Relaxed structures from a DFT study of interstitial F at the coincidence interface of Si-terminated CoSi2(111) with Si-terminated 3C-SiC(111)

They can include metastable forms and reference structures, such as a clean host or a free molecule. Learned potentials proposed many of the starting structures, and made any amorphous part.

A slab (C52Co36FSi124, net moment 1 μB), relaxed in r2SCAN with the first 53 atoms held:
213
Lattice="11.2757 0 0 -5.6379 9.765 0 0 0 33.52" pbc="T T F"
Si 0.004 0 13.895
Si 6.061 1.487 14.012
Si 0.769 2.977 14.017
Si 3.901 3.776 14.012
Si 6.963 4.503 14.012
Si -1.332 5.278 14.03
Si 1.738 5.97 14.03
Si -3.438 7.615 14.017
Si -0.395 8.283 14.03
Si 2.681 8.939 14.017
Si 2.999 0.852 14.07
Si 9.044 2.168 14.07
Si 4.882 6.745 14.07
C 9.593 0.386 14.632
C 1.181 1.268 14.632
C -0.994 3.494 14.591
C 2.13 4.197 14.561
C -3.062 5.826 14.561
C 3.115 7.154 14.591
C 6.151 8.112 14.632
C -2.11 8.883 14.591
C 0.944 9.508 14.561
C 4.352 2.074 14.696
C 7.309 2.729 14.696
C 5.264 4.963 14.696
C 0.004 6.51 14.671
Si 5.642 3.255 16.244
Si 0.004 0 16.348
Si -1.45 3.329 16.417
Si 2.08 3.745 16.365
Si -3.429 6.095 16.365
Si 3.485 6.842 16.417
Si -2.024 9.36 16.417
Si 1.361 9.69 16.365
Si 0.004 6.51 16.596
Co 0.56 2.131 16.913
Co 3.724 2.077 16.869
Co 7.621 2.183 16.869
Co 5.58 5.505 16.869
Co -4.067 8.218 16.913
Co 3.518 9.182 16.913
Co -1.726 5.23 17.536
Co 1.977 5.653 17.536
Co -0.24 8.648 17.536
Si 2.005 0.775 17.835
Si 9.608 1.346 17.835
Si 5.312 7.645 17.835
Si 5.624 1.184 17.851
Si 0.259 4.25 17.872
Si 3.857 4.306 17.851
Si 7.444 4.276 17.851
Si -2.081 7.419 17.872
Si 1.834 7.861 17.872
Si 0 -0.001 6.504
Si 3.037 0.752 6.504
Si 6.074 1.502 6.512
Si 9.109 2.252 6.503
Si 0.878 3.01 6.504
Si 3.914 3.759 6.513
Si 6.946 4.509 6.514
Si -1.298 5.26 6.5
Si 1.74 6.007 6.501
Si 4.777 6.758 6.506
Si -3.462 7.508 6.505
Si -0.429 8.264 6.5
Si 2.599 9.009 6.505
C 9.538 0.496 7.092
C 1.301 1.254 7.092
C 4.338 2.002 7.103
C 7.377 2.755 7.103
C -0.861 3.506 7.087
C 2.179 4.26 7.102
C 5.214 5.01 7.108
C -3.026 5.757 7.105
C 0.006 6.51 7.09
C 3.041 7.257 7.092
C 6.081 8.011 7.093
C -2.161 8.764 7.091
C 0.868 9.514 7.103
Si 9.538 0.494 8.994
Si 1.3 1.259 8.994
Si 4.335 2.005 9.007
Si 7.377 2.75 9.007
Si -0.864 3.506 8.991
Si 2.174 4.265 9.006
Si 5.214 5.011 9.01
Si -3.023 5.756 9.007
Si 0.005 6.51 8.994
Si 3.04 7.258 8.994
Si 6.084 8.012 8.995
Si -2.161 8.765 8.994
Si 0.865 9.511 9.006
C 4.766 0.251 9.623
C 7.804 0.992 9.617
C -0.443 1.754 9.595
C 2.599 2.514 9.617
C 5.641 3.255 9.615
C 8.682 3.998 9.622
C 0.434 4.76 9.608
C 3.479 5.516 9.624
C 6.522 6.261 9.618
C -1.725 7.013 9.61
C 1.305 7.757 9.61
C 4.345 8.502 9.597
C -3.891 9.274 9.597
Si 4.756 0.255 11.525
Si 7.801 0.972 11.515
Si -0.453 1.754 11.487
Si 2.584 2.526 11.515
Si 5.642 3.255 11.508
Si 8.683 3.988 11.525
Si 0.426 4.761 11.507
Si 3.487 5.523 11.526
Si 6.54 6.268 11.515
Si -1.722 7.02 11.508
Si 1.308 7.75 11.508
Si 4.352 8.493 11.488
Si -3.887 9.284 11.488
C 0.004 0 12.04
C 3.018 0.794 12.146
C 6.059 1.5 12.123
C 9.085 2.214 12.146
C 0.829 3.007 12.113
C 3.913 3.772 12.123
C 6.954 4.494 12.123
C -1.302 5.266 12.13
C 1.734 6.001 12.13
C 4.822 6.758 12.146
C -3.442 7.547 12.114
C -0.42 8.263 12.131
C 2.625 8.977 12.113
Si 0.161 2.137 19.315
Si 3.757 2.134 19.303
Si 7.549 2.179 19.301
Si 5.614 5.442 19.303
Si -3.858 8.556 19.317
Si 3.705 8.825 19.317
Si 1.869 5.351 19.68
Si -1.933 5.458 19.682
Si 0.051 8.7 19.682
Co 1.942 0.96 20.086
Co 5.679 1.132 20.13
Co 9.475 1.195 20.088
Co 3.783 4.272 20.13
Co 7.449 4.344 20.137
Co 1.932 7.57 20.138
Co 5.505 7.601 20.085
Co -0.048 4.29 20.155
Co -1.899 7.646 20.158
Si 7.59 0.054 20.927
Si 1.897 3.154 20.938
Si 7.424 6.538 20.932
Si -5.635 9.762 20.914
Si 3.807 0.038 20.996
Si 5.635 3.248 20.976
Si 9.332 3.271 20.993
Si 3.767 6.443 20.98
Si 0 6.503 20.995
Si 1.893 1.052 22.447
Si 9.422 1.094 22.445
Si 5.613 7.599 22.443
Si 5.653 1.085 22.477
Si 0.002 4.324 22.486
Si 3.764 4.319 22.476
Si 7.505 4.338 22.481
Si -1.875 7.603 22.486
Si 1.895 7.587 22.467
Co 1.879 3.228 23.218
Co -3.767 6.524 23.212
Co 0.011 6.506 23.239
Co 3.755 6.49 23.24
Co -5.631 9.759 23.22
Co 1.904 9.753 23.198
Co 3.779 -0.001 23.262
Co 5.639 3.245 23.266
Co 9.39 3.259 23.263
Si 0 2.16 24.029
Si 3.755 2.161 24.042
Si 7.525 2.152 23.994
Si -1.883 5.436 24.005
Si 1.876 5.406 24.041
Si 5.644 5.427 23.991
Si -3.75 8.683 24.031
Si 0.021 8.671 24.042
Si 3.768 8.665 24.02
Si 1.881 3.245 25.534
Si -3.753 6.506 25.546
Si 0.024 6.513 25.528
Si 3.742 6.51 25.532
Si 1.889 9.739 25.509
Si -5.632 9.756 25.534
Si 5.642 3.246 25.592
Si -1.872 3.252 25.581
Si -1.868 9.753 25.558
Co 7.522 2.143 26.25
Co 5.636 5.426 26.246
Co 0.011 2.157 26.317
Co 3.757 2.163 26.329
Co -1.867 5.433 26.264
Co 1.883 5.412 26.333
Co -3.756 8.672 26.321
Co 0.023 8.673 26.334
Co 3.761 8.673 26.307
Si 9.4 1.071 26.943
Si 5.633 7.585 26.94
Si 1.885 1.072 26.975
Si 5.649 1.07 26.958
Si 0.002 4.337 26.966
Si 3.764 4.343 26.956
Si 7.522 4.332 27.011
Si -1.861 7.592 26.964
Si 1.893 7.581 26.999
F 7.511 4.326 28.618

A slab (C52Co36FSi124, net moment 11.7 μB), relaxed in r2SCAN with the first 53 atoms held:
213
Lattice="11.2757 0 0 -5.6379 9.765 0 0 0 33.52" pbc="T T F"
Si 0.004 0 13.895
Si 6.061 1.487 14.012
Si 0.769 2.977 14.017
Si 3.901 3.776 14.012
Si 6.963 4.503 14.012
Si -1.332 5.278 14.03
Si 1.738 5.97 14.03
Si -3.438 7.615 14.017
Si -0.395 8.283 14.03
Si 2.681 8.939 14.017
Si 2.999 0.852 14.07
Si 9.044 2.168 14.07
Si 4.882 6.745 14.07
C 9.593 0.386 14.632
C 1.181 1.268 14.632
C -0.994 3.494 14.591
C 2.13 4.197 14.561
C -3.062 5.826 14.561
C 3.115 7.154 14.591
C 6.151 8.112 14.632
C -2.11 8.883 14.591
C 0.944 9.508 14.561
C 4.352 2.074 14.696
C 7.309 2.729 14.696
C 5.264 4.963 14.696
C 0.004 6.51 14.671
Si 5.642 3.255 16.244
Si 0.004 0 16.348
Si -1.45 3.329 16.417
Si 2.08 3.745 16.365
Si -3.429 6.095 16.365
Si 3.485 6.842 16.417
Si -2.024 9.36 16.417
Si 1.361 9.69 16.365
Si 0.004 6.51 16.596
Co 0.56 2.131 16.913
Co 3.724 2.077 16.869
Co 7.621 2.183 16.869
Co 5.58 5.505 16.869
Co -4.067 8.218 16.913
Co 3.518 9.182 16.913
Co -1.726 5.23 17.536
Co 1.977 5.653 17.536
Co -0.24 8.648 17.536
Si 2.005 0.775 17.835
Si 9.608 1.346 17.835
Si 5.312 7.645 17.835
Si 5.624 1.184 17.851
Si 0.259 4.25 17.872
Si 3.857 4.306 17.851
Si 7.444 4.276 17.851
Si -2.081 7.419 17.872
Si 1.834 7.861 17.872
F 0.004 0 4.907
Si 0.004 0 6.508
Si 3.041 0.753 6.501
Si 6.073 1.503 6.51
Si 9.109 2.253 6.501
Si 0.872 3.01 6.501
Si 3.909 3.758 6.51
Si 6.944 4.505 6.51
Si -1.299 5.26 6.497
Si 1.738 6.006 6.497
Si 4.776 6.759 6.501
Si -3.461 7.509 6.5
Si -0.427 8.263 6.497
Si 2.602 9.012 6.5
C 9.557 0.494 7.087
C 1.293 1.245 7.087
C 4.338 2.004 7.107
C 7.377 2.751 7.107
C -0.865 3.509 7.091
C 2.173 4.258 7.103
C 5.211 5.01 7.107
C -3.031 5.757 7.103
C 0.004 6.51 7.091
C 3.038 7.258 7.091
C 6.076 8.026 7.087
C -2.16 8.764 7.091
C 0.869 9.515 7.103
Si 9.54 0.494 8.993
Si 1.302 1.26 8.993
Si 4.336 2.006 9.009
Si 7.377 2.749 9.009
Si -0.866 3.508 8.994
Si 2.171 4.265 9.006
Si 5.213 5.011 9.009
Si -3.024 5.756 9.006
Si 0.004 6.51 8.995
Si 3.039 7.258 8.994
Si 6.084 8.011 8.993
Si -2.161 8.765 8.994
Si 0.865 9.51 9.006
C 4.766 0.251 9.623
C 7.806 0.99 9.614
C -0.442 1.756 9.596
C 2.598 2.513 9.614
C 5.642 3.255 9.616
C 8.681 3.999 9.623
C 0.433 4.761 9.609
C 3.478 5.515 9.623
C 6.521 6.262 9.614
C -1.726 7.013 9.609
C 1.304 7.756 9.609
C 4.344 8.501 9.596
C -3.891 9.274 9.596
Si 4.756 0.255 11.525
Si 7.803 0.971 11.514
Si -0.453 1.754 11.487
Si 2.584 2.526 11.514
Si 5.642 3.255 11.508
Si 8.683 3.988 11.525
Si 0.425 4.761 11.508
Si 3.487 5.522 11.525
Si 6.539 6.269 11.514
Si -1.722 7.02 11.508
Si 1.308 7.75 11.508
Si 4.352 8.493 11.487
Si -3.887 9.284 11.487
C 0.004 0 12.04
C 3.019 0.794 12.145
C 6.059 1.5 12.122
C 9.085 2.214 12.145
C 0.829 3.007 12.112
C 3.913 3.771 12.122
C 6.953 4.495 12.122
C -1.302 5.266 12.13
C 1.734 6.001 12.13
C 4.822 6.758 12.145
C -3.442 7.547 12.112
C -0.421 8.263 12.13
C 2.625 8.976 12.112
Si 0.163 2.142 19.316
Si 3.759 2.138 19.304
Si 7.553 2.183 19.304
Si 5.617 5.446 19.305
Si -3.857 8.558 19.317
Si 3.708 8.831 19.316
Si 1.873 5.364 19.683
Si -1.923 5.467 19.683
Si 0.063 8.706 19.683
Co 1.945 0.962 20.085
Co 5.684 1.139 20.128
Co 9.478 1.2 20.085
Co 3.786 4.28 20.126
Co 7.458 4.352 20.127
Co 5.505 7.606 20.085
Co -0.039 4.297 20.151
Co 1.942 7.58 20.15
Co -1.89 7.657 20.15
Si 0.005 0.001 20.915
Si 7.595 0.064 20.938
Si 1.9 3.161 20.937
Si 7.432 6.545 20.937
Si 3.815 0.045 20.996
Si 5.643 3.258 20.97
Si 9.339 3.279 20.996
Si 3.773 6.446 20.995
Si 0.005 6.511 21.005
Si 1.896 1.059 22.445
Si 9.424 1.106 22.445
Si 5.619 7.602 22.445
Si 5.658 1.096 22.478
Si 0.001 4.331 22.486
Si 3.77 4.326 22.477
Si 7.511 4.346 22.478
Si -1.875 7.607 22.486
Si 1.899 7.595 22.485
Co 0.009 0 23.216
Co 7.545 0.004 23.213
Co 1.881 3.236 23.212
Co -3.763 6.527 23.213
Co 3.784 0.006 23.256
Co -1.884 3.267 23.256
Co 5.646 3.256 23.253
Co 0.008 6.511 23.251
Co 3.763 6.493 23.255
Si 0 2.17 24.03
Si 3.762 2.17 24.04
Si 7.529 2.167 24.04
Si 5.647 5.432 24.039
Si -3.746 8.689 24.032
Si 3.771 8.673 24.03
Si -1.879 5.44 24.053
Si 1.878 5.412 24.052
Si 0.024 8.679 24.054
Si 0.008 0.001 25.532
Si 7.53 0.001 25.53
Si 1.885 3.252 25.53
Si -3.752 6.515 25.53
Si 0.009 6.51 25.547
Si -1.872 3.261 25.554
Si 5.646 3.256 25.563
Si 3.761 6.508 25.552
Si -1.866 9.763 25.554
Co 0.01 2.168 26.315
Co 3.764 2.175 26.323
Co 7.523 2.167 26.324
Co -1.88 5.434 26.343
Co 1.885 5.414 26.342
Co 5.65 5.426 26.323
Co -3.753 8.681 26.316
Co 0.02 8.684 26.343
Co 3.768 8.684 26.316
Si 1.889 1.083 26.974
Si 5.644 1.086 26.99
Si 9.407 1.088 26.975
Si -0.001 4.339 26.996
Si 3.769 4.342 26.989
Si 7.526 4.339 26.99
Si -1.868 7.605 26.997
Si 1.895 7.588 26.996
Si 5.644 7.597 26.974

A slab (C52Co36FSi124, net moment 12.7 μB), relaxed in r2SCAN with the first 53 atoms held:
213
Lattice="11.2757 0 0 -5.6379 9.765 0 0 0 33.52" pbc="T T F"
Si 0.004 0 13.895
Si 6.061 1.487 14.012
Si 0.769 2.977 14.017
Si 3.901 3.776 14.012
Si 6.963 4.503 14.012
Si -1.332 5.278 14.03
Si 1.738 5.97 14.03
Si -3.438 7.615 14.017
Si -0.395 8.283 14.03
Si 2.681 8.939 14.017
Si 2.999 0.852 14.07
Si 9.044 2.168 14.07
Si 4.882 6.745 14.07
C 9.593 0.386 14.632
C 1.181 1.268 14.632
C -0.994 3.494 14.591
C 2.13 4.197 14.561
C -3.062 5.826 14.561
C 3.115 7.154 14.591
C 6.151 8.112 14.632
C -2.11 8.883 14.591
C 0.944 9.508 14.561
C 4.352 2.074 14.696
C 7.309 2.729 14.696
C 5.264 4.963 14.696
C 0.004 6.51 14.671
Si 5.642 3.255 16.244
Si 0.004 0 16.348
Si -1.45 3.329 16.417
Si 2.08 3.745 16.365
Si -3.429 6.095 16.365
Si 3.485 6.842 16.417
Si -2.024 9.36 16.417
Si 1.361 9.69 16.365
Si 0.004 6.51 16.596
Co 0.56 2.131 16.913
Co 3.724 2.077 16.869
Co 7.621 2.183 16.869
Co 5.58 5.505 16.869
Co -4.067 8.218 16.913
Co 3.518 9.182 16.913
Co -1.726 5.23 17.536
Co 1.977 5.653 17.536
Co -0.24 8.648 17.536
Si 2.005 0.775 17.835
Si 9.608 1.346 17.835
Si 5.312 7.645 17.835
Si 5.624 1.184 17.851
Si 0.259 4.25 17.872
Si 3.857 4.306 17.851
Si 7.444 4.276 17.851
Si -2.081 7.419 17.872
Si 1.834 7.861 17.872
Si 0.004 0 6.501
Si 3.04 0.754 6.501
Si 6.074 1.503 6.509
Si 9.109 2.253 6.501
Si 0.873 3.01 6.5
Si 3.908 3.757 6.509
Si 6.943 4.505 6.509
Si -1.298 5.259 6.496
Si 1.738 6.008 6.496
Si 4.776 6.759 6.501
Si -3.462 7.508 6.5
Si -0.429 8.263 6.496
Si 2.601 9.013 6.5
C 9.542 0.498 7.093
C 1.304 1.256 7.093
C 4.339 2.004 7.105
C 7.377 2.752 7.105
C -0.865 3.507 7.09
C 2.173 4.26 7.102
C 5.21 5.009 7.106
C -3.029 5.756 7.102
C 0.004 6.51 7.09
C 3.039 7.26 7.091
C 6.079 8.011 7.093
C -2.163 8.764 7.091
C 0.868 9.514 7.102
Si 9.54 0.494 8.995
Si 1.302 1.26 8.995
Si 4.335 2.006 9.009
Si 7.377 2.749 9.009
Si -0.866 3.507 8.993
Si 2.172 4.265 9.006
Si 5.213 5.011 9.009
Si -3.025 5.756 9.006
Si 0.004 6.51 8.994
Si 3.039 7.259 8.993
Si 6.083 8.011 8.995
Si -2.162 8.765 8.994
Si 0.864 9.51 9.006
C 4.766 0.251 9.622
C 7.804 0.991 9.617
C -0.442 1.755 9.596
C 2.599 2.515 9.617
C 5.642 3.255 9.615
C 8.681 3.999 9.622
C 0.433 4.761 9.609
C 3.478 5.516 9.622
C 6.522 6.26 9.617
C -1.726 7.013 9.609
C 1.304 7.757 9.609
C 4.344 8.502 9.596
C -3.891 9.274 9.596
Si 4.756 0.255 11.525
Si 7.801 0.972 11.515
Si -0.453 1.754 11.487
Si 2.584 2.527 11.515
Si 5.642 3.255 11.508
Si 8.683 3.988 11.525
Si 0.425 4.761 11.507
Si 3.486 5.523 11.525
Si 6.54 6.268 11.515
Si -1.722 7.02 11.507
Si 1.308 7.75 11.507
Si 4.352 8.493 11.487
Si -3.887 9.284 11.487
C 0.004 0 12.04
C 3.018 0.794 12.145
C 6.059 1.5 12.123
C 9.085 2.214 12.145
C 0.829 3.007 12.112
C 3.913 3.772 12.123
C 6.954 4.494 12.123
C -1.302 5.266 12.13
C 1.734 6.001 12.13
C 4.822 6.758 12.145
C -3.442 7.547 12.113
C -0.421 8.263 12.13
C 2.624 8.977 12.112
Si 0.16 2.139 19.315
Si 3.756 2.136 19.303
Si 7.549 2.181 19.301
Si 5.613 5.444 19.303
Si -3.859 8.557 19.316
Si 3.705 8.827 19.317
Si 1.867 5.355 19.68
Si -1.934 5.462 19.682
Si 0.05 8.704 19.682
Co 1.941 0.962 20.086
Co 5.679 1.137 20.131
Co 9.475 1.198 20.087
Co 3.782 4.275 20.129
Co 7.448 4.346 20.137
Co 1.931 7.574 20.139
Co 5.504 7.603 20.085
Co -0.05 4.293 20.154
Co -1.899 7.65 20.158
Si 0.003 -0.001 20.914
Si 7.59 0.057 20.927
Si 1.896 3.157 20.938
Si 7.423 6.541 20.932
Si 3.807 0.042 20.996
Si 5.634 3.252 20.976
Si 9.332 3.274 20.993
Si 3.766 6.446 20.98
Si -0.001 6.507 20.995
Si 1.892 1.056 22.447
Si 9.421 1.098 22.445
Si 5.612 7.603 22.443
Si 5.652 1.089 22.477
Si 0.001 4.328 22.486
Si 3.763 4.323 22.476
Si 7.504 4.342 22.48
Si -1.876 7.607 22.486
Si 1.894 7.591 22.467
Co 1.878 3.232 23.217
Co -3.767 6.528 23.212
Co 0.01 6.511 23.239
Co 3.754 6.495 23.24
Co -5.632 9.763 23.22
Co 1.904 9.757 23.198
Co 3.778 0.004 23.262
Co 5.638 3.25 23.267
Co 9.389 3.263 23.263
Si -0.001 2.165 24.029
Si 3.754 2.165 24.042
Si 7.525 2.157 23.994
Si -1.884 5.44 24.005
Si 1.875 5.41 24.041
Si 5.643 5.432 23.991
Si -3.751 8.687 24.031
Si 0.021 8.675 24.042
Si 3.767 8.669 24.02
Si 1.88 3.25 25.533
Si -3.753 6.511 25.546
Si 0.023 6.518 25.528
Si 3.741 6.515 25.532
Si 1.889 9.744 25.509
Si -5.633 9.761 25.534
Si -1.872 3.257 25.581
Si 5.641 3.251 25.592
Si -1.869 9.757 25.558
Co 5.635 5.431 26.246
Co 7.521 2.148 26.25
Co 0.01 2.162 26.317
Co 3.756 2.168 26.329
Co -1.868 5.437 26.264
Co 1.882 5.417 26.333
Co -3.757 8.677 26.321
Co 0.022 8.678 26.334
Co 3.76 8.678 26.307
Si 9.399 1.076 26.944
Si 5.631 7.59 26.939
Si 1.884 1.077 26.975
Si 5.648 1.075 26.958
Si 0.002 4.342 26.965
Si 3.762 4.348 26.955
Si 7.521 4.337 27.011
Si -1.861 7.596 26.964
Si 1.892 7.586 26.999
F 7.51 4.334 28.618
